Relaxed structures: amorphous Zr53Si33Nb14

A learned potential made each cell by melting and quenching, and DFT then relaxed it at 0 K.

A cell of the glass, with its volume free (14 Nb, 33 Si and 53 Zr atoms), relaxed in r2SCAN:
100
Lattice="12.4629 0 0 0 12.4629 0 0 0 12.4629" pbc="T T T"
Zr 7.974 5.588 0.106
Zr 1.72 6.946 0.307
Zr 1.28 1.164 0.465
Zr 11.821 3.784 0.517
Si 3.942 1.439 0.637
Si 3.24 9.207 0.722
Zr 5.918 9.813 0.978
Zr 5.892 3.8 1.205
Si 8.985 0.487 1.528
Si 11.612 7.887 1.622
Zr 10.778 10.567 1.614
Nb 9.134 3.229 1.682
Si 3.726 5.576 1.726
Si 10.259 5.784 1.732
Zr 8.718 8.192 1.656
Zr 6.236 0.586 1.899
Si 0.699 11.546 2.006
Si 6.161 6.652 2.3
Zr 3.294 11.462 2.309
Si 0.961 3.067 2.523
Zr 11.381 1.171 2.692
Nb 1.151 8.947 2.732
Zr 3.587 2.943 2.826
Zr 1.12 5.814 2.781
Nb 3.882 7.924 2.87
Zr 8.228 10.933 3.106
Zr 8.164 5.403 3.65
Zr 11.17 3.966 3.734
Si 6.19 3.005 4.009
Si 4.421 0.616 4.108
Nb 4.585 5.258 4.135
Zr 8.722 1.844 4.237
Si 7.962 8.464 4.199
Zr 10.678 8.974 4.283
Zr 5.572 10.386 4.326
Si 2.848 9.693 4.446
Zr 1.672 1.204 4.467
Nb 0.464 11.215 4.514
Si 10.34 11.769 4.471
Si 2.233 7.076 4.939
Zr 1.698 4.279 5.368
Zr 11.957 6.448 5.438
Zr 6.096 7.109 5.478
Si 9.524 4.09 5.802
Zr 6.463 0.609 5.886
Zr 4.09 2.62 5.948
Nb 3.35 11.581 5.92
Zr 11.453 1.503 6.019
Nb 0.942 9.119 6.245
Zr 8.867 6.923 6.425
Zr 8.296 10.136 6.362
Si 9.078 0.148 6.535
Zr 6.804 4.324 6.541
Zr 4.1 8.481 6.543
Si 11.22 10.817 6.544
Si 4.039 5.434 6.683
Si 10.799 8.525 6.964
Si 1.583 2.269 7.178
Si 5.543 10.904 7.27
Zr 0.878 12.086 7.456
Zr 11.866 4.227 7.581
Nb 8.904 2.331 7.678
Si 6.882 8.345 7.792
Zr 1.763 6.784 7.931
Si 5.962 2.201 8.031
Si 9.188 4.839 8.089
Zr 3.872 0.541 8.429
Zr 2.944 10.26 8.521
Zr 3.466 3.744 8.826
Nb 11.064 6.67 8.768
Nb 10.396 11.929 8.783
Zr 5.066 6.653 8.856
Zr 7.4 0.002 9.048
Zr 12.312 9.526 8.984
Nb 9.141 9.298 9.174
Zr 0.008 1.952 9.554
Nb 7.334 3.663 9.633
Zr 7.998 6.632 9.609
Si 9.668 1.639 9.93
Zr 5.981 9.773 9.904
Nb 0.934 11.97 10.306
Zr 0.577 4.822 10.362
Si 0.537 7.474 10.429
Si 3.081 5.916 10.499
Zr 3.074 8.594 10.541
Si 2.602 1.66 10.605
Zr 10.063 4.209 10.552
Zr 5.317 1.907 10.815
Si 5.37 4.701 10.972
Si 10.844 10.496 11.01
Zr 10.503 7.682 11.564
Si 7.722 8.443 11.591
Zr 3.698 11.611 11.576
Si 6.349 12.005 11.666
Zr 10.883 0.635 12.026
Zr 7.975 1.992 11.969
Zr 5.08 7.076 12.221
Zr 0.782 9.916 12.222
Nb 8.538 10.922 12.177
Zr 2.756 3.908 12.335

A cell of the glass, with its volume free (14 Nb, 33 Si and 53 Zr atoms), relaxed in r2SCAN:
100
Lattice="12.4567 0 0 0 12.4567 0 0 0 12.4567" pbc="T T T"
Si 2.869 5.713 0.007
Zr 3.791 8.263 0.082
Zr 0.092 4.987 0.155
Si 7.578 3.045 0.53
Zr 10.11 3.962 0.671
Zr 2.648 2.917 0.954
Nb 4.119 0.467 1.133
Si 10.896 1.241 1.122
Nb 6.837 11.988 1.195
Zr 8.414 8.84 1.265
Zr 1.278 7.538 1.581
Nb 2.174 10.386 1.554
Si 4.861 10.381 1.649
Zr 7.603 5.353 2.046
Si 5.981 7.879 2.073
Zr 4.409 5.741 2.154
Si 11.753 9.691 2.296
Zr 0.823 0.25 2.378
Zr 10.537 6.995 2.434
Zr 5.68 2.4 2.463
Si 1.842 4.997 2.455
Zr 9.731 11.66 2.585
Zr 8.874 2.158 2.823
Zr 12.41 2.905 2.758
Si 3.103 1.651 3.332
Si 10.115 4.424 3.334
Nb 3.75 8.764 3.397
Si 8.05 7.496 3.713
Zr 6.931 9.988 3.665
Zr 4.482 11.866 3.947
Si 7.153 0.241 3.99
Zr 12.409 5.537 4.176
Nb 0.893 8.526 4.18
Si 2.029 10.92 4.162
Nb 9.792 9.199 4.257
Si 6.641 4.103 4.424
Zr 3.508 4.024 4.532
Si 10.981 0.884 4.646
Zr 5.628 6.675 4.624
Nb 2.467 6.511 4.942
Zr 11.996 10.857 4.995
Zr 1.333 1.389 5.42
Zr 9.034 5.649 5.45
Si 11.23 7.505 5.37
Nb 5.364 1.989 5.501
Si 5.146 9.387 5.52
Zr 11.16 3.347 5.758
Zr 8.31 2.064 5.909
Zr 9.245 11.343 5.979
Si 1.273 4.265 6.164
Zr 7.407 8.178 6.609
Zr 2.922 10.377 6.648
Zr 6.236 11.623 6.699
Nb 3.632 0.577 6.947
Zr 6.471 4.682 7.202
Zr 4.384 7.388 7.194
Zr 0.882 8.433 7.159
Zr 11.726 5.957 7.502
Zr 10.173 8.616 7.521
Zr 11.33 0.97 7.579
Zr 3.505 3.551 7.608
Si 11.922 10.756 7.649
Si 2.122 6.06 7.931
Si 1.541 1.546 8.246
Si 8.658 0.583 8.283
Zr 6.192 1.709 8.316
Zr 9.43 3.537 8.266
Si 8.78 6.229 8.255
Si 8.079 10.206 8.254
Zr 0.469 3.891 8.922
Si 4.367 11.584 8.908
Si 6.45 6.802 9.039
Zr 2.967 8.809 9.415
Nb 5.693 9.272 9.401
Zr 1.381 11.568 9.48
Si 5.331 3.659 9.737
Nb 12.068 8.961 9.676
Zr 10.242 11.213 9.666
Nb 4.078 5.817 9.845
Nb 10.665 6.281 10.214
Zr 7.023 11.684 10.203
Zr 3.338 1.6 10.261
Zr 8.467 8.427 10.326
Zr 1.143 6.717 10.545
Si 10.707 3.696 10.571
Zr 7.772 4.735 10.657
Si 2.146 4.001 11.006
Zr 9.174 1.31 11.306
Zr 0.05 1.858 11.389
Zr 6.003 1.538 11.545
Zr 4.081 11.024 11.504
Si 1.427 9.442 11.565
Zr 6.237 6.943 11.894
Si 6.39 9.674 12.048
Si 9.002 11.019 12.125
Si 1.931 0.152 12.223
Zr 11.104 8.465 12.221
Nb 5.06 4.065 12.31
Si 9.068 6.55 12.38
Zr 11.896 11.386 12.374

A cell of the glass, with its volume free (14 Nb, 33 Si and 53 Zr atoms), relaxed in r2SCAN:
100
Lattice="12.449 0 0 0 12.449 0 0 0 12.449" pbc="T T T"
Si 10.621 0.662 0
Si 2.249 6.271 0.124
Zr 6.731 8.152 0.077
Zr 3.595 3.502 0.155
Zr 11.459 10.592 0.151
Si 1.705 10.588 0.345
Si 4.82 5.994 0.603
Zr 3.722 8.738 0.647
Zr 0.914 0.765 0.88
Nb 6.11 1.463 1.083
Si 5.66 10.964 1.062
Zr 8.331 11.739 1.164
Zr 7.43 4.659 1.4
Zr 11.034 3.062 1.469
Si 0.418 5.192 1.695
Zr 0.622 7.948 1.806
Si 3.594 1.275 1.877
Zr 10.237 6.211 1.969
Zr 9.707 9.253 2.18
Si 7.839 7.357 2.448
Nb 2.717 5.94 2.756
Zr 3.295 11.127 2.785
Zr 10.574 12.37 2.764
Zr 1.565 2.96 2.878
Zr 4.846 3.598 2.918
Zr 0.298 10.736 3
Zr 8.177 1.987 3.096
Zr 5.36 6.637 3.124
Si 3.206 8.469 3.245
Zr 6.164 9.425 3.232
Si 9.95 4.07 3.616
Zr 5.998 12.403 3.769
Si 8.371 10.904 4.048
Si 11.328 8.029 4.059
Zr 7.717 5.345 4.248
Zr 0.065 5.158 4.358
Zr 3.47 1.303 4.618
Zr 11.107 1.969 4.919
Zr 8.709 8.222 5.038
Zr 1.228 9.147 5.074
Nb 3.283 4.4 5.176
Nb 10.813 10.557 5.251
Si 8.652 3.146 5.588
Zr 0.867 12.41 5.633
Si 1.267 2.754 5.69
Zr 5.979 2.949 5.72
Si 5.586 5.622 5.745
Si 1.919 6.637 5.686
Zr 4.224 7.981 5.685
Zr 8.352 0.462 5.927
Zr 9.979 5.578 5.926
Zr 6.482 10.352 6.373
Zr 3.461 10.993 6.387
Si 5.483 0.489 6.568
Si 11.659 3.803 6.751
Zr 11.825 7.563 6.795
Si 10.81 0.001 7.089
Nb 6.733 7.58 7.187
Nb 9.419 10.05 7.402
Zr 3.389 2.127 7.507
Zr 1.447 4.864 7.554
Zr 7.713 4.954 7.744
Nb 9.682 2.418 7.847
Si 9.291 7.389 8.003
Zr 4.631 5.194 8.109
Nb 2.222 7.977 8.073
Zr 0.044 10.463 8.062
Zr 0.104 1.765 8.169
Si 4.658 9.239 8.185
Si 2.059 12.297 8.318
Si 7.597 11.889 8.41
Zr 6.616 2.066 8.729
Zr 10.739 5.132 8.914
Nb 4.924 11.924 9.048
Si 0.29 6.733 9.282
Zr 7.355 9.35 9.44
Si 6.496 6.699 9.652
Si 4.231 3.284 9.807
Nb 10.859 8.634 9.763
Si 8.677 3.624 9.938
Zr 9.952 11.996 9.866
Zr 2.745 10.278 9.981
Zr 1.961 4.815 10.304
Zr 2.273 1.554 10.424
Zr 4.038 7.363 10.411
Nb 0.355 12.094 10.671
Zr 11.27 2.622 10.764
Zr 8.907 6.733 10.86
Si 5.28 1.608 11.08
Zr 6.294 4.451 11.083
Si 5.144 9.964 11.077
Zr 1.078 8.326 11.215
Zr 6.939 11.926 11.151
Si 9.03 9.637 11.653
Nb 11.913 5.714 11.773
Nb 8.32 2.05 12.007
Si 9.579 4.434 12.116
Nb 3.797 12.164 12.156
Si 0.875 3.397 12.428
Si 10.961 8.011 12.395

A cell of the glass, with its volume free (14 Nb, 33 Si and 53 Zr atoms), relaxed in r2SCAN:
100
Lattice="12.4533 0 0 0 12.4533 0 0 0 12.4533" pbc="T T T"
Zr 9.562 12.067 0.037
Zr 5.749 8.496 0.073
Zr 0.725 2.907 0.42
Zr 10.55 4.59 0.832
Nb 2.407 12.185 0.934
Zr 4.515 2.014 0.951
Si 10.673 1.828 1.109
Zr 8.354 6.732 1.076
Zr 8.017 2.638 1.404
Si 11.28 10.551 1.427
Zr 11.486 7.824 1.5
Si 4.043 10.097 1.468
Zr 3.261 7.369 1.578
Zr 8.642 9.749 1.644
Zr 6.33 11.786 1.855
Si 0.383 5.285 2.089
Si 5.703 6.323 2.163
Zr 3.054 4.585 2.276
Zr 1.315 9.793 2.312
Si 2.255 1.837 2.648
Zr 0.019 0.268 2.69
Si 5.631 3.871 2.818
Zr 5.951 8.828 3.15
Zr 9.394 0.232 3.18
Zr 10.227 3.411 3.391
Si 8.891 7.925 3.602
Zr 3.485 11.872 3.556
Zr 10.953 6.24 3.833
Nb 1.336 7.023 3.822
Zr 7.782 5.41 3.866
Zr 6.625 1.54 4.012
Nb 0.716 3.506 4.012
Si 3.292 8.717 4.05
Zr 11.103 9.613 4.213
Si 5.853 11.479 4.639
Zr 3.818 2.702 4.694
Si 11.477 1.673 4.762
Zr 4.818 6.261 4.806
Zr 8.124 10.193 4.758
Si 2.48 5.131 5.122
Nb 1.53 0.943 5.26
Nb 1.444 10.119 5.297
Si 6.191 3.824 5.469
Si 7.089 7.688 5.533
Si 9.628 4.913 5.77
Si 12.362 7.816 5.812
Zr 8.862 2.401 5.908
Zr 4.886 9.424 6.077
Zr 11.113 12.064 6.203
Zr 12.292 5.179 6.331
Nb 9.688 7.434 6.372
Nb 3.863 12.163 6.433
Si 1.862 3.346 6.489
Zr 7.576 12.191 6.736
Si 9.642 10.047 6.925
Nb 5.568 1.806 6.983
Zr 2.392 7.26 7.058
Zr 7.304 5.428 7.31
Si 1.164 11.955 7.342
Zr 12.137 2.234 7.419
Zr 4.182 4.448 7.458
Si 2.67 10.001 7.568
Si 5.108 7.118 7.651
Zr 12.324 9.63 7.767
Zr 7.35 8.937 7.981
Si 9.794 1.123 8.163
Zr 2.59 1.587 8.306
Zr 10.083 4.191 8.351
Zr 7.453 2.223 8.822
Zr 5.513 11.865 8.778
Si 8.93 6.797 8.881
Si 10.098 8.856 8.9
Nb 1.35 4.288 9.138
Zr 11.846 6.707 9.081
Nb 11.849 12.246 9.327
Zr 4.348 9.078 9.445
Zr 8.997 11.34 9.48
Si 1.601 8.311 9.622
Si 6.038 4.548 9.663
Zr 2.071 11.336 9.936
Zr 3.608 6.138 10.121
Nb 6.472 7.066 10.149
Si 0.376 2.027 10.173
Zr 4.646 2.295 10.184
Si 6.647 10.04 10.416
Si 11.596 4.413 10.752
Zr 8.595 4.923 10.796
Zr 9.999 2.056 10.863
Zr 8.776 8.502 11.121
Zr 11.754 9.51 11.126
Si 2.506 1.32 11.365
Nb 6.958 0.083 11.487
Si 7.004 2.691 11.459
Nb 4.557 11.577 11.582
Si 10.706 6.714 11.675
Si 3.049 4.123 11.916
Zr 0.952 6.195 11.969
Zr 2.307 9.292 12.01
Nb 12.444 12.44 12.058
Zr 5.66 4.901 12.394

A cell of the glass, with its volume free (14 Nb, 33 Si and 53 Zr atoms), relaxed in r2SCAN:
100
Lattice="12.4727 0 0 0 12.4727 0 0 0 12.4727" pbc="T T T"
Si 2.508 5.078 0.238
Si 0.359 8.403 0.183
Zr 4.316 0.264 0.269
Zr 9.416 4.304 0.355
Zr 7.378 1.591 0.523
Si 1.853 1.404 0.555
Si 9.985 0.446 0.746
Zr 10.432 7.53 0.83
Zr 5.209 9.4 0.875
Zr 8.859 10.312 0.862
Nb 4.719 6.381 0.971
Zr 2.164 10.361 1.006
Zr 4.544 3.442 1.087
Si 6.951 4.943 1.509
Zr 12.399 0.122 1.848
Zr 1.041 3.457 2.079
Si 11.346 5.168 2.089
Zr 1.133 6.722 2.137
Nb 10.497 2.672 2.443
Nb 6.965 7.884 2.362
Si 5.374 1.472 2.599
Zr 12.159 9.629 2.584
Zr 6.874 11.706 2.738
Si 3.24 5.149 2.815
Si 4.125 11.098 2.857
Zr 2.764 1.037 3.075
Zr 3.414 8.183 3.215
Zr 7.387 2.995 3.443
Zr 8.918 5.713 3.363
Si 11.232 7.193 3.507
Zr 9.246 9.13 3.489
Zr 9.749 12.385 3.456
Nb 5.697 5.845 3.609
Zr 11.999 1.656 4.506
Zr 5.574 9.522 4.569
Zr 2.037 11.027 4.729
Zr 4.368 3.547 4.806
Zr 12.135 4.839 4.782
Si 7.447 7.531 4.921
Si 7.805 0.821 5.038
Zr 5.067 0.38 5.172
Zr 0.696 8.079 5.235
Zr 2.473 6.017 5.258
Zr 11.279 10.394 5.472
Nb 2.076 2.174 5.656
Zr 9.436 3.216 5.841
Zr 8.017 10.712 5.756
Nb 7.238 5.183 5.957
Zr 10.084 7.275 5.985
Si 3.174 8.904 5.988
Si 6.563 2.643 6.165
Si 9.955 0.21 6.307
Zr 4.982 6.999 6.498
Nb 0.109 0.138 6.787
Si 2.857 0.07 6.929
Si 12.409 3.092 6.917
Si 5.108 4.567 7.526
Zr 7.586 8.34 7.515
Zr 4.838 10.645 7.575
Si 9.095 5.516 7.75
Si 12.054 8.461 7.657
Zr 7.762 0.845 7.754
Zr 2.33 4.279 7.775
Zr 4.506 2.037 8.075
Zr 11.864 5.678 8.113
Zr 1.292 10.609 8.243
Zr 10.23 10.408 8.39
Si 7.511 10.885 8.419
Zr 10.538 1.875 8.526
Zr 2.326 7.832 8.456
Nb 1.267 1.41 8.725
Zr 7.471 3.54 8.653
Si 5.071 8.306 8.873
Zr 6.863 6.291 9.228
Si 3.368 12.459 9.418
Si 0.176 3.582 9.598
Si 11.825 12.239 9.635
Zr 6.051 0.207 10.008
Si 1.654 5.769 10
Si 10.344 4.09 10.216
Nb 9.591 6.609 10.173
Nb 12.044 7.91 10.207
Zr 4.372 5.084 10.327
Zr 7.087 9.38 10.45
Si 8.7 2.212 10.635
Zr 3.979 10.182 10.681
Zr 9.091 12.022 10.686
Si 1.418 9.598 10.813
Zr 2.449 2.847 10.9
Si 9.765 9.12 10.999
Si 5.192 2.509 11.091
Si 5.194 7.655 11.2
Nb 1.499 12.198 11.174
Nb 6.985 4.331 11.479
Zr 11.719 1.838 11.563
Nb 2.65 7.537 11.83
Zr 12.31 5.348 11.917
Nb 11.663 10.714 11.893
Zr 7.654 7.059 12.312
Si 6.663 11.429 12.268

A cell of the glass, with its volume free (14 Nb, 33 Si and 53 Zr atoms), relaxed in r2SCAN:
100
Lattice="12.4708 0 0 0 12.4708 0 0 0 12.4708" pbc="T T T"
Si 2.133 6.854 0.147
Zr 1.924 9.534 0.065
Zr 6.757 11.018 0.055
Si 6.273 1.247 0.197
Zr 0.653 12.395 0.377
Zr 3.756 0.063 0.505
Zr 3.167 4.519 0.657
Zr 10.749 2.109 0.804
Si 5.758 5.649 1.072
Si 11.895 10.199 1.058
Si 4.478 9.854 1.184
Si 8.498 0.499 1.272
Zr 10.5 5.296 1.292
Si 0.491 3.723 1.43
Zr 7.615 3.167 1.599
Nb 6.668 8.239 1.604
Nb 4.593 2.47 1.799
Si 9.247 7.568 2.036
Zr 8.95 10.341 2.212
Zr 3.782 7.458 2.275
Nb 1.72 1.496 2.359
Zr 0.668 6.27 2.534
Zr 5.989 12.449 2.719
Zr 2.479 11.011 2.912
Nb 11.43 8.564 3.019
Zr 11.628 12.241 2.954
Zr 7.608 5.855 3.209
Si 9.512 3.923 3.376
Zr 4.937 4.647 3.497
Si 1.618 8.496 3.613
Nb 5.523 9.712 3.599
Zr 2.153 3.823 3.698
Zr 11.876 2.879 3.843
Si 6.366 2.35 3.871
Zr 8.939 1.143 4.037
Nb 8.201 8.443 4.469
Zr 3.899 1.69 4.605
Si 0.399 10.328 4.583
Si 7.547 10.998 4.608
Nb 10.346 6.184 4.74
Nb 5.656 7.28 4.937
Zr 10.215 10.649 4.93
Si 4.209 11.53 4.991
Zr 2.904 6.532 5.101
Si 0.441 5.368 5.286
Zr 1.3 0.316 5.39
Zr 7.815 3.805 5.502
Nb 0.012 7.926 5.65
Zr 6.464 0.537 6.04
Si 11.051 0.72 6.01
Zr 2.656 9.503 5.996
Nb 5.638 9.614 6.398
Si 9.998 8.305 6.603
Zr 5.002 4.86 6.651
Zr 11.703 3.409 6.777
Zr 2.356 3.465 6.812
Si 9.556 4.937 7.01
Nb 11.738 10.443 7.117
Zr 7.599 7.005 7.192
Zr 8.28 10.387 7.298
Zr 3.683 0.188 7.415
Nb 9.127 2.123 7.4
Si 4.497 7.437 7.461
Nb 1.935 6.421 7.732
Si 1.575 11.179 7.994
Si 0.823 8.708 8.054
Zr 11.379 6.407 8.178
Si 5.802 11.148 8.257
Zr 0.471 1.191 8.352
Si 7.521 0.549 8.517
Zr 5.689 2.811 8.621
Zr 10.185 12.284 8.751
Si 0.8 4.163 8.973
Si 2.956 2.161 9.149
Zr 3.334 9.362 9.078
Zr 8.288 4.699 9.293
Si 5.926 5.975 9.539
Zr 9.724 8.741 9.658
Zr 10.851 3.329 9.815
Zr 6.524 8.893 9.769
Zr 3.35 4.886 9.885
Si 8.087 11.152 10.075
Zr 12.416 10.487 10.18
Zr 5.431 0.204 10.259
Zr 0.819 7.521 10.404
Zr 2.425 12.195 10.379
Si 11.558 0.854 10.823
Si 10.35 6.057 10.793
Zr 8.388 1.475 10.913
Si 4.367 10.337 11.305
Si 3.954 2.411 11.355
Zr 1.27 2.458 11.442
Zr 6.145 3.881 11.457
Zr 0.325 5.103 11.611
Zr 4.602 7.466 11.684
Si 9.037 3.981 11.853
Zr 7.873 6.514 12.011
Zr 10.032 11.432 12.028
Si 8.567 9.088 12.177
Nb 10.962 8.092 12.459
